Relaxed surfaces of PdIn (Pm-3m)

Miller indices refer to the conventional cell with roughly a = 3.2 Å. A slab's termination, or an adsorbate's site, needn't be the most stable one. Unless it was free, the lattice is the bulk crystal's, which may come from another functional.

A (110) slab (4 In and 4 Pd atoms), relaxed in RPBE:
8
Lattice="3.3398 0 0 0 4.7232 0 0 0 21.4248" pbc="T T F"
In 1.67 2.362 7.021
Pd 0 0 7.267
In 1.67 0 9.48
Pd 0 2.362 9.644
Pd 0 0 11.781
In 1.67 2.362 11.944
Pd 0 2.362 14.158
In 1.67 0 14.404

A (110) slab with CO added as an adsorbate (1 C, 8 In, 1 O and 8 Pd atoms), relaxed in RPBE with the first 8 atoms held:
18
Lattice="3.3398 4.7232 0 -3.3398 4.7232 0 0 0 21.4248" pbc="T T F"
In -1.67 2.362 5.771
In 1.67 2.362 5.771
Pd 0 0 6.017
Pd 0 4.723 6.017
In -1.67 4.723 8.23
In 1.67 4.723 8.23
Pd 0 2.362 8.394
Pd 0 7.085 8.394
Pd 0 4.762 10.522
Pd 0 9.413 10.545
In -1.604 2.36 10.747
In 1.604 2.36 10.747
Pd 0 7.067 12.871
In -1.661 4.699 13.122
In 1.661 4.699 13.122
Pd 0 2.322 13.463
C 0 2.306 15.415
O 0 2.3 16.569

A (110) slab with CO added as an adsorbate (1 C, 8 In, 1 O and 8 Pd atoms), relaxed in RPBE with the first 8 atoms held:
18
Lattice="3.3398 4.7232 0 -3.3398 4.7232 0 0 0 21.4248" pbc="T T F"
In -1.67 2.362 5.771
In 1.67 2.362 5.771
Pd 0 0 6.017
Pd 0 4.723 6.017
In -1.67 4.723 8.23
In 1.67 4.723 8.23
Pd 0 2.362 8.394
Pd 0 7.085 8.394
Pd 0 0 10.73
In -1.67 2.362 10.683
In 1.67 2.362 10.7
Pd 0 4.723 10.704
Pd -0.262 2.355 13.193
In 1.663 4.437 13.154
In -1.663 5.009 13.154
Pd 0.262 7.092 13.193
C -1.67 2.362 14.732
O -1.67 2.362 15.906

A (110) slab (8 In and 8 Pd atoms), relaxed in RPBE with the first 8 atoms held:
16
Lattice="3.3398 4.7232 0 -3.3398 4.7232 0 0 0 21.4248" pbc="T T F"
In -1.67 2.362 5.771
In 1.67 2.362 5.771
Pd 0 0 6.017
Pd 0 4.723 6.017
In -1.67 4.723 8.23
In 1.67 4.723 8.23
Pd 0 2.362 8.394
Pd 0 7.085 8.394
Pd 0 0.02 10.532
Pd 0 4.732 10.533
In -1.671 2.373 10.711
In 1.671 2.373 10.711
Pd 0 2.36 12.918
Pd 0 7.087 12.918
In -1.668 4.725 13.177
In 1.668 4.725 13.177
